Relaxed point defects in In3NaSe3 (Pnnm)

Each is one defect in a periodic cell, named by the atoms that it adds and removes. Nearby atoms may have rearranged, and its site needn't be the most stable one. Unless it was free, the lattice is the bulk crystal's, which may come from another functional.

In in place of one Se atom (In37Na12Se35, charge -1), loosely relaxed in r2SCAN+rVV10:
84
Lattice="0 0 -12.164 0 -12.324 0 -14.9519 0 0" pbc="T T T"
In -4.329 -8.047 -12.156
Se -6.221 -1.823 -12.162
Se -13.718 -10.647 -12.127
Se -3.423 -10.521 -12.136
In -9.363 -10.369 -12.066
In -14.53 -8.005 -12.144
In -7.22 -10.572 -10.228
Se -10.785 -8.124 -10.228
Se -8.739 -4.493 -10.191
Se -13.71 -4.38 -10.15
Na -13.759 -1.525 -10.186
In -10.258 -0.464 -10.18
In -4.762 -11.867 -10.053
Na -1.241 -10.868 -10.108
Se -1.229 -7.993 -10.122
Se -6.208 -7.909 -10.144
Se -4.06 -4.343 -10.139
In -7.876 -1.851 -10.138
In -3.113 -1.838 -10.147
In -11.929 -10.559 -10.046
In -12.124 -6.662 -8.157
Se -11.512 -1.873 -8.158
Se -3.361 -10.504 -8.068
In -4.354 -8.057 -8.135
In -14.534 -8 -8.09
Na -8.647 -7.79 -8.119
In -2.787 -5.733 -8.112
Na -6.274 -4.776 -8.141
In -0.403 -4.364 -8.115
In -10.56 -4.343 -8.123
Se -6.241 -1.906 -8.109
Se -1.227 -1.741 -8.104
Se -13.759 -10.622 -7.988
Se -8.718 -10.631 -8.001
Na -13.756 -1.494 -6.166
In -10.206 -0.42 -6.175
Se -10.866 -7.999 -6.1
Se -6.189 -7.911 -6.094
Se -1.229 -7.948 -6.056
Se -8.72 -4.532 -6.082
Se -13.665 -4.384 -6.111
Se -4.083 -4.353 -6.087
In -7.889 -1.895 -6.075
In -3.094 -1.89 -6.095
In -4.654 -11.896 -6.047
Na -1.182 -10.827 -6.002
In -7.041 -10.56 -6.037
In -11.819 -10.473 -6.003
Se -8.735 -10.568 -4.082
In -4.288 -8.034 -4.1
Na -8.643 -7.714 -4.129
In -12.15 -6.623 -4.066
In -2.741 -5.715 -4.085
In -10.591 -4.318 -4.073
In -0.374 -4.326 -4.074
Se -11.561 -1.863 -4.13
Se -1.249 -1.711 -4.078
Se -13.636 -10.602 -3.96
Se -3.381 -10.509 -4.023
In -14.52 -8.009 -4.03
Na -6.256 -4.733 -4.004
Se -6.24 -1.864 -4.049
In -10.288 -0.477 -2.194
Se -6.13 -7.749 -2.081
Na -13.767 -1.482 -2.09
In -4.871 -11.786 -2.01
Na -1.243 -10.869 -1.96
Se -10.819 -7.958 -2.039
Se -1.227 -7.987 -2.008
Se -13.684 -4.357 -2.04
Se -8.774 -4.438 -2.003
Se -4.037 -4.343 -2.045
In -7.877 -1.792 -2.011
In -3.198 -1.797 -2.044
In -11.74 -10.464 -1.855
In -7.267 -10.275 -1.845
Na -8.549 -7.151 -0.088
In -12.14 -6.645 -0.007
In -2.769 -5.721 -0.005
Na -6.167 -4.659 -0.031
In -10.672 -4.263 0.001
In -0.406 -4.32 -0.024
Se -11.588 -1.81 -0.048
Se -1.245 -1.701 -0.025

In in place of one Se atom (In37Na12Se35, charge -3), relaxed in r2SCAN+rVV10:
84
Lattice="0 0 -12.164 0 -12.324 0 -14.9519 0 0" pbc="T T T"
Se -13.586 -10.455 -12.161
Se -3.54 -10.53 -12.155
In -12.204 -6.526 -12.163
In -10.623 -4.234 -12.158
In -0.391 -3.892 -12.16
In -2.945 -1.947 -10.399
Na -1.28 -10.896 -10.179
In -4.72 -12.082 -10.072
In -7.027 -10.52 -10.146
In -11.795 -10.382 -10.142
Se -1.243 -8.015 -10.122
Se -10.852 -7.909 -10.135
Se -6.264 -7.839 -10.117
Se -13.681 -4.517 -10.089
Se -8.782 -4.441 -10.129
Se -4.142 -4.373 -10.126
In -7.896 -1.824 -10.143
In -10.232 -0.371 -10.149
Na -13.68 -1.627 -10.024
Se -13.663 -10.632 -8.114
Se -8.744 -10.515 -8.103
Se -3.433 -10.518 -8.101
In -4.372 -8.051 -8.128
In -14.541 -8.027 -8.104
Na -8.669 -7.668 -8.107
In -12.213 -6.569 -8.124
In -2.834 -5.712 -8.149
Na -6.297 -4.726 -8.134
In -10.638 -4.271 -8.099
In -0.443 -4.339 -8.115
Se -6.271 -1.865 -8.1
Se -11.537 -1.783 -8.101
Se -1.272 -1.738 -8.052
In -4.69 -11.934 -6.074
Na -1.242 -10.886 -6.079
In -7.071 -10.538 -6.086
In -11.825 -10.412 -6.081
Se -1.237 -8.018 -6.08
Se -10.874 -7.946 -6.079
Se -6.234 -7.894 -6.095
Se -8.759 -4.486 -6.079
Se -13.729 -4.424 -6.084
Se -4.132 -4.374 -6.085
In -7.929 -1.861 -6.093
In -3.105 -1.921 -6.094
Na -13.805 -1.553 -6.1
In -10.232 -0.367 -6.092
Se -8.745 -10.521 -4.065
Se -3.436 -10.511 -4.056
In -14.542 -8.027 -4.058
In -4.376 -8.045 -4.06
Na -8.67 -7.668 -4.056
In -10.626 -4.278 -4.051
In -0.443 -4.345 -4.051
Se -6.283 -1.865 -4.081
Se -11.531 -1.789 -4.083
Se -1.269 -1.743 -4.139
Se -13.663 -10.627 -4.049
In -12.217 -6.566 -4.028
In -2.838 -5.707 -4.019
Na -6.294 -4.721 -4.028
Na -13.674 -1.625 -2.159
In -4.715 -12.055 -2.067
Se -6.266 -7.836 -2.066
Se -13.679 -4.508 -2.082
Na -1.287 -10.893 -1.974
In -7.032 -10.515 -2.023
In -11.797 -10.385 -2.018
Se -1.248 -8.016 -2.038
Se -10.853 -7.912 -2.028
Se -8.772 -4.442 -2.017
Se -4.134 -4.359 -2.041
In -7.896 -1.821 -2.029
In -10.235 -0.375 -2.042
In -2.943 -1.925 -1.802
Se -8.753 -10.497 0
In -4.305 -7.991 -0.009
In -14.567 -7.894 -0.002
Na -8.653 -7.655 0
In -2.639 -5.652 -0.003
Na -6.241 -4.783 -0.004
Se -6.252 -1.897 -0.004
Se -11.556 -1.768 -0.005
In -0.934 -1.121 -0.013

In in place of one Se atom (In37Na12Se35, charge +2, atomic moments summing to 0.6 μB), relaxed in r2SCAN+rVV10:
84
Lattice="0 0 -12.164 0 -12.324 0 -14.9519 0 0" pbc="T T T"
Se -13.701 -10.601 -12.155
Se -3.425 -10.54 -12.161
In -14.578 -7.979 -12.159
In -2.793 -5.733 -12.162
Na -6.302 -4.507 -12.163
In -10.69 -4.289 -12.155
Se -6.424 -1.549 -12.161
Se -10.811 -8.001 -10.181
Na -13.81 -1.504 -10.155
In -4.594 -11.923 -10.088
Na -1.19 -10.831 -10.121
In -11.856 -10.415 -10.145
Se -1.274 -7.976 -10.133
Se -6.217 -7.91 -10.14
Se -8.781 -4.484 -10.145
Se -13.705 -4.365 -10.138
Se -4.112 -4.348 -10.15
In -3.08 -1.931 -10.141
In -10.357 -0.445 -10.137
In -8.004 -1.909 -10.017
In -6.954 -10.484 -9.801
Se -13.66 -10.599 -8.12
Se -3.367 -10.506 -8.076
In -14.556 -7.982 -8.129
In -4.322 -8.031 -8.103
Na -8.675 -7.606 -8.078
In -12.177 -6.611 -8.133
In -2.771 -5.709 -8.101
Na -6.278 -4.681 -8.08
In -10.64 -4.284 -8.102
In -0.386 -4.346 -8.102
Se -11.585 -1.795 -8.122
Se -6.267 -1.803 -8.11
Se -1.282 -1.733 -8.103
Se -8.8 -10.486 -8.035
In -4.683 -11.882 -6.069
Na -1.167 -10.825 -6.082
In -7.066 -10.499 -6.072
In -11.829 -10.411 -6.075
Se -1.237 -7.959 -6.089
Se -10.887 -7.945 -6.081
Se -6.189 -7.887 -6.086
Se -8.792 -4.439 -6.075
Se -4.095 -4.355 -6.08
Se -13.672 -4.33 -6.084
In -3.147 -1.894 -6.087
In -7.925 -1.83 -6.083
Na -13.785 -1.447 -6.087
In -10.269 -0.401 -6.098
Se -8.796 -10.481 -4.11
Se -3.336 -10.506 -4.091
In -4.306 -8.036 -4.085
Na -8.677 -7.601 -4.093
In -2.772 -5.707 -4.056
Na -6.281 -4.685 -4.078
In -0.388 -4.342 -4.064
Se -6.273 -1.802 -4.053
Se -1.275 -1.732 -4.073
Se -13.674 -10.593 -4.041
In -14.565 -7.979 -4.038
In -12.187 -6.604 -4.046
In -10.647 -4.275 -4.047
Se -11.568 -1.778 -4.039
In -6.943 -10.463 -2.342
In -4.59 -11.914 -2.087
Se -6.201 -7.885 -2.055
In -8 -1.89 -2.136
Na -1.189 -10.834 -2.001
In -11.876 -10.407 -2.01
Se -10.828 -7.996 -1.994
Se -1.273 -7.978 -2.022
Se -8.791 -4.457 -2.006
Se -13.707 -4.368 -2.029
Se -4.111 -4.35 -2.013
In -3.083 -1.927 -2.037
Na -13.81 -1.507 -2.039
In -10.359 -0.425 -2.029
In -8.099 -11.588 -0.005
In -4.341 -8.06 -0.006
Na -8.605 -7.646 -0.015
In -12.182 -6.64 0
In -0.403 -4.38 0.001
Se -11.622 -1.824 -0.006
Se -1.264 -1.751 -0.006

In in place of one Se atom (In37Na12Se35, charge -2, atomic moments summing to 0.5 μB), relaxed in r2SCAN+rVV10:
84
Lattice="0 0 -12.164 0 -12.324 0 -14.9519 0 0" pbc="T T T"
Se -3.467 -10.568 -12.154
Se -13.573 -10.444 -12.163
In -10.633 -4.218 -12.162
In -2.902 -2.004 -10.317
Se -13.761 -4.385 -10.151
In -10.229 -0.37 -10.165
In -4.696 -12.104 -10.096
Na -1.245 -10.852 -10.121
In -7.019 -10.56 -10.137
In -11.772 -10.369 -10.142
Se -1.246 -7.982 -10.133
Se -10.85 -7.894 -10.138
Se -6.232 -7.897 -10.125
Se -8.785 -4.429 -10.136
Se -4.142 -4.398 -10.111
In -7.893 -1.819 -10.149
Na -13.693 -1.511 -9.995
Se -13.648 -10.6 -8.122
Se -3.428 -10.558 -8.1
Se -8.734 -10.522 -8.109
In -4.349 -8.083 -8.123
In -14.543 -7.998 -8.115
Na -8.667 -7.675 -8.112
In -12.205 -6.556 -8.12
In -2.819 -5.741 -8.134
Na -6.32 -4.721 -8.131
In -10.64 -4.25 -8.111
In -0.442 -4.346 -8.105
Se -6.26 -1.858 -8.112
Se -11.525 -1.764 -8.099
Se -1.294 -1.753 -8.015
In -4.71 -11.947 -6.069
Na -1.237 -10.892 -6.069
In -7.072 -10.535 -6.086
In -11.816 -10.403 -6.082
Se -1.225 -8.021 -6.081
Se -10.882 -7.927 -6.081
Se -6.219 -7.91 -6.094
Se -8.782 -4.454 -6.08
Se -13.713 -4.423 -6.088
Se -4.15 -4.411 -6.09
In -3.17 -1.948 -6.096
In -7.901 -1.837 -6.086
Na -13.779 -1.561 -6.091
In -10.211 -0.356 -6.089
Se -1.295 -1.769 -4.175
Se -8.732 -10.527 -4.056
In -4.357 -8.081 -4.06
Na -8.667 -7.674 -4.052
In -0.444 -4.36 -4.071
Se -6.258 -1.86 -4.063
Se -11.523 -1.771 -4.079
Se -13.647 -10.587 -4.043
Se -3.433 -10.555 -4.043
In -14.543 -7.991 -4.049
In -12.205 -6.551 -4.035
In -2.825 -5.742 -4.046
Na -6.317 -4.719 -4.038
In -10.629 -4.255 -4.045
Na -13.698 -1.552 -2.19
Se -6.235 -7.896 -2.052
Se -4.135 -4.397 -2.061
In -4.688 -12.085 -2.028
Na -1.24 -10.834 -2.026
In -7.022 -10.559 -2.029
In -11.773 -10.373 -2.019
Se -1.247 -7.974 -2.028
Se -10.85 -7.897 -2.027
Se -13.769 -4.415 -2.026
Se -8.778 -4.427 -2.017
In -7.889 -1.814 -2.024
In -10.231 -0.374 -2.031
In -2.901 -1.999 -1.884
Se -8.724 -10.518 0.001
In -4.329 -8.066 -0.005
In -14.554 -7.898 0.001
Na -8.658 -7.669 0.001
In -12.206 -6.51 0.001
In -2.75 -5.727 -0.003
Na -6.251 -4.77 -0.006
In -0.561 -3.986 -0.004
Se -6.235 -1.892 -0.003
Se -11.575 -1.752 -0.009
In -0.99 -1.065 -0.015

Se in place of one Na atom (In36Na11Se37, charge +1), relaxed in r2SCAN+rVV10:
84
Lattice="0 0 -12.164 0 -12.324 0 -14.9519 0 0" pbc="T T T"
Se -6.21 -1.931 -12.153
Se -11.553 -1.838 -12.161
Se -13.735 -10.611 -12.102
Se -3.348 -10.601 -12.142
In -4.211 -8.113 -12.149
In -14.608 -7.979 -12.062
In -2.759 -5.749 -12.107
Na -6.386 -4.901 -12.08
In -10.562 -4.317 -12.128
In -0.406 -4.346 -12.133
Se -1.304 -1.748 -12.132
In -12.315 -6.475 -11.921
In -4.741 -11.955 -10.172
In -7.895 -1.755 -10.166
Na -13.767 -1.45 -10.152
In -10.295 -0.4 -10.155
Na -1.22 -10.881 -10.078
In -11.859 -10.409 -10.094
In -7.028 -10.352 -10.09
Se -10.891 -7.973 -10.121
Se -6.091 -7.83 -10.13
Se -8.762 -4.355 -10.084
Se -4.09 -4.409 -10.09
Se -13.701 -4.304 -10.1
In -3.155 -1.943 -10.1
Se -1.3 -8.022 -10.038
Na -8.626 -7.542 -8.2
In -12.151 -6.593 -8.155
Se -13.664 -10.589 -8.052
Se -3.458 -10.572 -8.111
Se -8.719 -10.417 -8.109
In -4.32 -8.076 -8.082
In -14.529 -7.96 -8.073
Na -6.276 -4.6 -8.085
In -0.411 -4.387 -8.078
In -10.63 -4.241 -8.099
Se -1.284 -1.754 -8.089
Se -11.538 -1.747 -8.118
Se -6.244 -1.727 -8.134
In -2.78 -5.765 -8.045
In -4.727 -11.934 -6.065
Na -1.228 -10.82 -6.128
In -7.063 -10.477 -6.072
In -11.773 -10.381 -6.067
Se -10.84 -7.905 -6.085
Se -8.744 -4.399 -6.089
Se -4.088 -4.363 -6.055
In -3.135 -1.901 -6.061
In -7.874 -1.79 -6.085
Na -13.757 -1.426 -6.089
In -10.219 -0.373 -6.088
Se -1.177 -7.955 -6.018
Se -6.154 -7.893 -6.047
Se -13.694 -4.319 -6.03
In -12.283 -6.362 -4.342
Se -3.335 -10.602 -4.066
In -4.189 -8.111 -4.11
Se -11.538 -1.757 -4.052
Se -6.225 -1.841 -4.056
Se -13.642 -10.596 -4.04
Se -8.721 -10.502 -4.031
In -14.493 -7.999 -3.972
Na -8.672 -7.656 -4.024
In -2.763 -5.736 -4.04
Na -6.265 -4.722 -4.046
In -0.429 -4.316 -4.005
In -10.553 -4.21 -4.048
Se -1.28 -1.715 -4.023
In -6.905 -10.485 -2.17
Se -5.928 -7.936 -2.07
In -4.62 -11.973 -2.013
Na -1.175 -10.883 -2.026
In -11.903 -10.566 -1.958
Se -1.219 -8.001 -1.99
Se -11.248 -7.932 -1.972
Se -13.706 -4.374 -2
Se -8.773 -4.428 -2.034
Se -4.093 -4.424 -1.985
In -3.123 -1.977 -2.002
In -7.832 -1.809 -2.012
Na -13.765 -1.548 -2.002
In -10.241 -0.48 -2.02
Se -9.017 -7.932 -1.021
Se -8.671 -10.154 -0.148

Se in place of one Na atom (In36Na11Se37, charge -1), loosely relaxed in r2SCAN+rVV10:
84
Lattice="0 0 -12.164 0 -12.324 0 -14.9519 0 0" pbc="T T T"
In -0.425 -4.274 -12.157
Se -13.706 -10.603 -12.118
Se -3.369 -10.589 -12.128
In -4.155 -8.086 -12.079
In -14.549 -7.959 -12.116
In -12.196 -6.52 -12.067
In -2.775 -5.682 -12.108
In -10.533 -4.281 -12.137
Se -6.23 -1.933 -12.111
Se -11.549 -1.81 -12.138
Se -1.317 -1.671 -12.139
Se -8.842 -10.708 -12.021
Se -10.885 -7.98 -10.175
In -4.715 -11.928 -10.081
Na -1.189 -10.887 -10.106
In -7.073 -10.508 -10.138
In -11.83 -10.447 -10.086
Se -1.27 -8.01 -10.102
Se -6.101 -7.93 -10.147
Se -8.768 -4.471 -10.052
Se -4.119 -4.375 -10.094
Se -13.722 -4.313 -10.119
In -7.896 -1.867 -10.089
In -3.146 -1.909 -10.104
Na -13.749 -1.447 -10.12
In -10.236 -0.427 -10.139
Na -8.624 -7.597 -8.428
In -12.193 -6.605 -8.235
Se -13.72 -10.627 -8.07
Se -3.349 -10.571 -8.07
Se -8.698 -10.453 -8.084
In -4.289 -8.105 -8.149
In -14.554 -8.002 -8.085
In -2.804 -5.747 -8.063
In -0.425 -4.372 -8.088
In -10.662 -4.267 -8.062
Se -6.225 -1.856 -8.075
Se -11.583 -1.795 -8.073
Se -1.278 -1.751 -8.082
Na -6.286 -4.714 -8.046
Se -10.941 -7.948 -6.171
In -7.031 -10.521 -6.084
In -11.832 -10.441 -6.064
Se -6.106 -7.911 -6.094
Se -8.769 -4.464 -6.053
In -3.12 -1.909 -6.056
In -7.892 -1.843 -6.061
Na -13.762 -1.461 -6.057
In -10.242 -0.413 -6.062
In -4.684 -11.935 -6.035
Na -1.191 -10.838 -6.003
Se -1.225 -7.975 -6.042
Se -4.097 -4.368 -6.034
Se -13.737 -4.327 -6.04
Na -8.619 -7.669 -4.593
In -12.228 -6.465 -4.251
Se -8.76 -10.573 -4.129
In -4.189 -8.071 -4.129
Se -13.673 -10.596 -4.018
Se -3.398 -10.574 -3.999
In -14.522 -7.976 -4.011
In -2.772 -5.688 -3.985
In -0.434 -4.266 -3.999
In -10.585 -4.215 -3.996
Se -11.565 -1.755 -4.03
Se -6.215 -1.818 -4.049
Se -1.31 -1.664 -4.006
Na -6.309 -4.725 -3.93
In -4.936 -11.754 -1.961
Na -1.215 -10.887 -1.98
In -11.837 -10.473 -1.958
Se -1.231 -7.995 -1.997
Se -11.113 -7.904 -2.049
Se -5.822 -7.745 -1.999
Se -13.703 -4.293 -2.002
Se -4.101 -4.347 -1.974
Se -8.763 -4.217 -2.019
In -3.292 -1.789 -1.988
In -7.833 -1.688 -1.993
Na -13.757 -1.441 -1.999
In -10.227 -0.407 -1.975
In -7.323 -10.144 -1.943
Se -8.683 -7.677 -1.808
Na -6.442 -4.962 -0.018

Se in place of one Na atom (In36Na11Se37, charge -3), relaxed in r2SCAN+rVV10:
84
Lattice="0 0 -12.164 0 -12.324 0 -14.9519 0 0" pbc="T T T"
Se -3.334 -10.649 -12.159
Se -8.744 -10.539 -12.158
In -14.595 -7.994 -12.16
Se -8.14 -6.938 -12.162
In -9.91 -5.11 -12.161
Na -6.341 -4.818 -12.159
Na -13.704 -1.441 -10.276
In -10.338 -0.412 -10.308
In -7.072 -10.529 -10.157
Se -11.207 -7.982 -10.151
Se -13.744 -4.289 -10.164
In -4.721 -11.959 -10.118
Na -1.185 -10.886 -10.115
In -11.939 -10.459 -10.11
Se -1.284 -8.024 -10.112
Se -4.11 -4.419 -10.126
In -3.179 -1.95 -10.143
In -7.927 -1.708 -10.102
Se -5.852 -8.079 -10.046
Se -8.749 -4.269 -9.846
Na -8.578 -7.466 -9.362
Se -3.314 -10.703 -8.078
Se -13.762 -10.606 -8.059
Se -8.693 -10.235 -8.127
In -4.135 -8.198 -8.062
In -14.573 -7.941 -8.081
In -12.179 -6.583 -8.055
In -2.775 -5.785 -8.1
Na -6.326 -4.667 -8.062
In -0.442 -4.337 -8.126
In -10.739 -4.175 -8.081
Se -6.248 -1.772 -8.078
Se -11.636 -1.688 -8.118
Se -1.32 -1.729 -8.128
In -4.819 -11.944 -6.066
Na -1.177 -10.901 -6.071
In -11.857 -10.327 -6.086
In -7.073 -10.296 -6.073
Se -1.322 -8.034 -6.088
Se -10.836 -7.91 -6.09
Se -5.968 -7.848 -6.088
Se -4.095 -4.399 -6.08
Se -13.755 -4.275 -6.095
Se -8.888 -4.312 -6.084
In -3.194 -1.905 -6.089
In -7.964 -1.762 -6.085
Na -13.8 -1.426 -6.118
In -10.292 -0.3 -6.126
Se -3.312 -10.706 -4.069
Se -13.76 -10.598 -4.117
In -4.127 -8.203 -4.118
In -14.58 -7.939 -4.093
In -12.189 -6.577 -4.146
In -2.766 -5.791 -4.066
Na -6.341 -4.692 -4.094
In -0.429 -4.345 -4.053
In -10.758 -4.167 -4.093
Se -6.257 -1.789 -4.094
Se -11.649 -1.677 -4.101
Se -1.312 -1.739 -4.05
Se -8.699 -10.219 -4.026
Na -8.597 -7.473 -2.774
Se -8.777 -4.269 -2.318
In -11.946 -10.455 -2.055
Se -5.848 -8.084 -2.135
Se -1.278 -8.021 -2.05
In -7.938 -1.706 -2.069
In -4.727 -11.969 -2.015
Na -1.182 -10.885 -2.028
In -7.075 -10.532 -2.002
Se -11.237 -7.975 -2.032
Se -4.111 -4.425 -2.047
Se -13.736 -4.299 -2.012
In -3.178 -1.955 -2.05
Na -13.71 -1.444 -1.949
In -10.356 -0.419 -1.935
Se -13.819 -10.653 0.001
In -4.224 -8.162 -0.009
In -12.372 -6.38 0
In -2.797 -5.787 -0.002
In -0.466 -4.335 -0.007
Se -11.499 -1.907 -0.024
Se -6.313 -1.916 -0.011
Se -1.329 -1.738 -0.013

Se in place of one Na atom (In36Na11Se37, charge -2, atomic moments summing to 0.6 μB), loosely relaxed in r2SCAN+rVV10:
84
Lattice="0 0 -12.164 0 -12.324 0 -14.9519 0 0" pbc="T T T"
Se -3.33 -10.649 -12.156
In -14.628 -8.027 -12.16
In -12.415 -6.415 -12.155
Se -8.729 -10.408 -12.15
Se -8.366 -7.057 -12.095
Na -13.699 -1.452 -10.276
In -10.33 -0.406 -10.3
Se -13.732 -4.306 -10.174
In -4.716 -11.963 -10.122
Na -1.188 -10.89 -10.105
In -11.964 -10.471 -10.106
In -7.045 -10.49 -10.139
Se -11.234 -7.992 -10.147
Se -1.296 -8.018 -10.105
Se -4.115 -4.426 -10.137
In -3.179 -1.957 -10.144
In -7.906 -1.712 -10.129
Se -5.862 -8.017 -10.049
Se -8.707 -4.3 -9.923
Na -8.623 -7.49 -9.229
Se -3.329 -10.69 -8.079
Se -8.692 -10.263 -8.123
In -4.127 -8.184 -8.054
In -14.586 -7.945 -8.08
In -12.197 -6.588 -8.053
In -2.763 -5.769 -8.109
Na -6.303 -4.664 -8.071
In -0.42 -4.336 -8.13
In -10.717 -4.202 -8.113
Se -6.251 -1.763 -8.092
Se -11.603 -1.706 -8.133
Se -1.315 -1.738 -8.133
Se -13.768 -10.608 -8.046
In -4.819 -11.946 -6.064
Na -1.191 -10.884 -6.062
In -11.856 -10.328 -6.083
In -7.073 -10.305 -6.064
Se -1.319 -8 -6.074
Se -10.842 -7.907 -6.094
Se -5.966 -7.854 -6.087
Se -4.081 -4.391 -6.091
Se -13.734 -4.266 -6.094
Se -8.872 -4.306 -6.104
In -3.182 -1.896 -6.094
In -7.953 -1.75 -6.091
Na -13.799 -1.394 -6.123
In -10.284 -0.3 -6.123
Se -3.334 -10.687 -4.062
Se -13.744 -10.594 -4.105
In -4.136 -8.183 -4.103
In -14.576 -7.948 -4.077
In -12.184 -6.578 -4.136
In -2.763 -5.774 -4.07
Na -6.307 -4.661 -4.119
In -0.426 -4.33 -4.057
In -10.733 -4.18 -4.102
Se -6.251 -1.772 -4.097
Se -11.623 -1.688 -4.088
Se -1.314 -1.732 -4.053
Se -8.704 -10.217 -4.019
Na -8.579 -7.441 -2.859
Se -8.744 -4.283 -2.293
Se -5.86 -8.053 -2.104
Se -1.289 -8.014 -2.057
In -3.185 -1.956 -2.05
In -7.905 -1.701 -2.059
In -4.72 -11.962 -2.008
Na -1.188 -10.889 -2.042
In -11.927 -10.456 -2.044
In -7.064 -10.517 -2.012
Se -11.21 -7.965 -2.015
Se -4.113 -4.426 -2.046
Se -13.731 -4.316 -2.02
Na -13.709 -1.46 -1.939
In -10.346 -0.432 -1.944
Se -13.82 -10.671 -0.008
In -4.198 -8.163 0
In -2.789 -5.78 -0.006
In -10.033 -5.012 -0.026
Na -6.38 -4.944 -0.032
In -0.46 -4.334 -0.015
Se -6.288 -1.967 -0.014
Se -11.456 -1.945 -0.024
Se -1.333 -1.746 -0.015

Se in place of one In atom (In35Na12Se37, charge +1), loosely relaxed in r2SCAN+rVV10:
84
Lattice="0 0 -12.164 0 -12.324 0 -14.9519 0 0" pbc="T T T"
Se -8.705 -10.41 -12.129
Na -8.669 -7.546 -12.139
In -12.163 -6.535 -12.087
In -10.566 -4.25 -12.143
Se -11.522 -1.798 -12.137
Se -6.207 -1.809 -12.125
Se -13.587 -10.675 -12.041
In -14.414 -8.073 -12.029
In -1.07 -4.484 -11.931
Se -3.497 -4.391 -10.447
Se -5.948 -7.74 -10.291
Se -1.282 -7.896 -10.153
Se -14.016 -4.425 -10.225
Na -13.767 -1.562 -10.202
In -4.687 -11.853 -10.091
Na -1.134 -10.767 -10.062
In -7.025 -10.414 -10.146
Se -10.828 -7.908 -10.059
Se -8.746 -4.423 -10.092
In -7.901 -1.785 -10.137
In -3.087 -1.815 -10.095
In -10.25 -0.386 -10.075
In -11.757 -10.386 -10.043
Na -6.088 -4.667 -8.47
In -2.681 -5.707 -8.161
Se -13.656 -10.517 -8.068
Se -3.358 -10.499 -8.086
Se -8.681 -10.388 -8.128
In -4.237 -8.016 -8.11
In -14.591 -7.924 -8.089
In -12.216 -6.547 -8.089
In -10.657 -4.229 -8.099
Se -11.611 -1.774 -8.096
Se -6.229 -1.814 -8.133
Se -1.22 -1.655 -8.063
Na -8.724 -7.513 -7.964
In -0.365 -4.279 -7.966
Se -4.177 -4.274 -6.272
Se -6.204 -7.865 -6.18
In -4.696 -11.862 -6.058
Na -1.165 -10.87 -6.055
In -7.062 -10.48 -6.091
In -11.797 -10.371 -6.05
Se -8.84 -4.413 -6.053
In -7.891 -1.817 -6.1
In -3.135 -1.841 -6.1
In -10.258 -0.388 -6.069
Se -1.244 -8.002 -6.018
Se -10.924 -7.876 -6.025
Se -13.677 -4.304 -5.951
Na -13.753 -1.432 -6.005
In -2.869 -5.729 -4.38
Na -6.319 -4.717 -4.225
Se -8.72 -10.462 -4.061
In -4.381 -8.052 -4.144
Se -6.235 -1.845 -4.061
Se -13.622 -10.594 -4.024
Se -3.394 -10.504 -4.037
In -14.514 -7.996 -4.017
Na -8.731 -7.607 -4.026
In -0.519 -4.362 -4.031
In -10.619 -4.228 -3.994
Se -11.559 -1.762 -3.991
Se -1.332 -1.731 -4.021
In -12.202 -6.531 -3.938
Se -6.177 -7.874 -2.068
Se -4.201 -4.367 -2.128
In -4.729 -11.869 -2.049
Na -1.145 -11.346 -2.049
In -7.099 -10.491 -2.015
In -11.8 -10.424 -1.965
Se -10.875 -7.94 -1.967
Se -8.73 -4.427 -1.996
In -3.246 -1.907 -2.041
In -7.857 -1.808 -2.001
In -10.224 -0.399 -1.995
Se -1.057 -8.461 -1.892
Na -13.714 -1.885 -1.908
Se -14.201 -4.676 -1.782
Se -2.629 -6.347 -1.35
In -4.287 -8.147 -0.161
Se -1.361 -1.752 -0.079
Se -3.333 -10.563 -0.006
Na -6.11 -4.677 -0.004
